Relaxed crystal structures

Hg5TeSe4 (R3m), relaxed in r2SCAN+rVV10:
{"group": "R3m", "cell": {"a": 4.399, "c": 53.892}, "sites": [["Hg", "3a", 0, 0, 0], ["Hg", "3a", 0, 0, 0.2036], ["Hg", "3a", 0, 0, 0.4064], ["Hg", "3a", 0, 0, 0.602], ["Hg", "3a", 0, 0, 0.8053], ["Se", "3a", 0, 0, 0.1542], ["Se", "3a", 0, 0, 0.5526], ["Se", "3a", 0, 0, 0.7558], ["Se", "3a", 0, 0, 0.951], ["Te", "3a", 0, 0, 0.3542]]}

Hg5Te4S (R3m), relaxed in r2SCAN+rVV10:
{"group": "R3m", "cell": {"a": 4.53, "c": 55.425}, "sites": [["Hg", "3a", 0, 0, 0], ["Hg", "3a", 0, 0, 0.1949], ["Hg", "3a", 0, 0, 0.3904], ["Hg", "3a", 0, 0, 0.5973], ["Hg", "3a", 0, 0, 0.7925], ["Te", "3a", 0, 0, 0.1443], ["Te", "3a", 0, 0, 0.5467], ["Te", "3a", 0, 0, 0.742], ["Te", "3a", 0, 0, 0.9489], ["S", "3a", 0, 0, 0.3444]]}

Cd5TeSe4 (R3m), relaxed in r2SCAN+rVV10:
{"group": "R3m", "cell": {"a": 4.373, "c": 53.562}, "sites": [["Cd", "3a", 0, 0, 0], ["Cd", "3a", 0, 0, 0.2037], ["Cd", "3a", 0, 0, 0.407], ["Cd", "3a", 0, 0, 0.602], ["Cd", "3a", 0, 0, 0.8054], ["Se", "3a", 0, 0, 0.1543], ["Se", "3a", 0, 0, 0.5526], ["Se", "3a", 0, 0, 0.756], ["Se", "3a", 0, 0, 0.9509], ["Te", "3a", 0, 0, 0.3544]]}

Cd5Se4S (R3m), relaxed in r2SCAN+rVV10:
{"group": "R3m", "cell": {"a": 4.277, "c": 52.434}, "sites": [["Cd", "3a", 0, 0, 0], ["Cd", "3a", 0, 0, 0.1978], ["Cd", "3a", 0, 0, 0.3957], ["Cd", "3a", 0, 0, 0.5988], ["Cd", "3a", 0, 0, 0.7967], ["Se", "3a", 0, 0, 0.1475], ["Se", "3a", 0, 0, 0.5485], ["Se", "3a", 0, 0, 0.7464], ["Se", "3a", 0, 0, 0.9496], ["S", "3a", 0, 0, 0.3474]]}
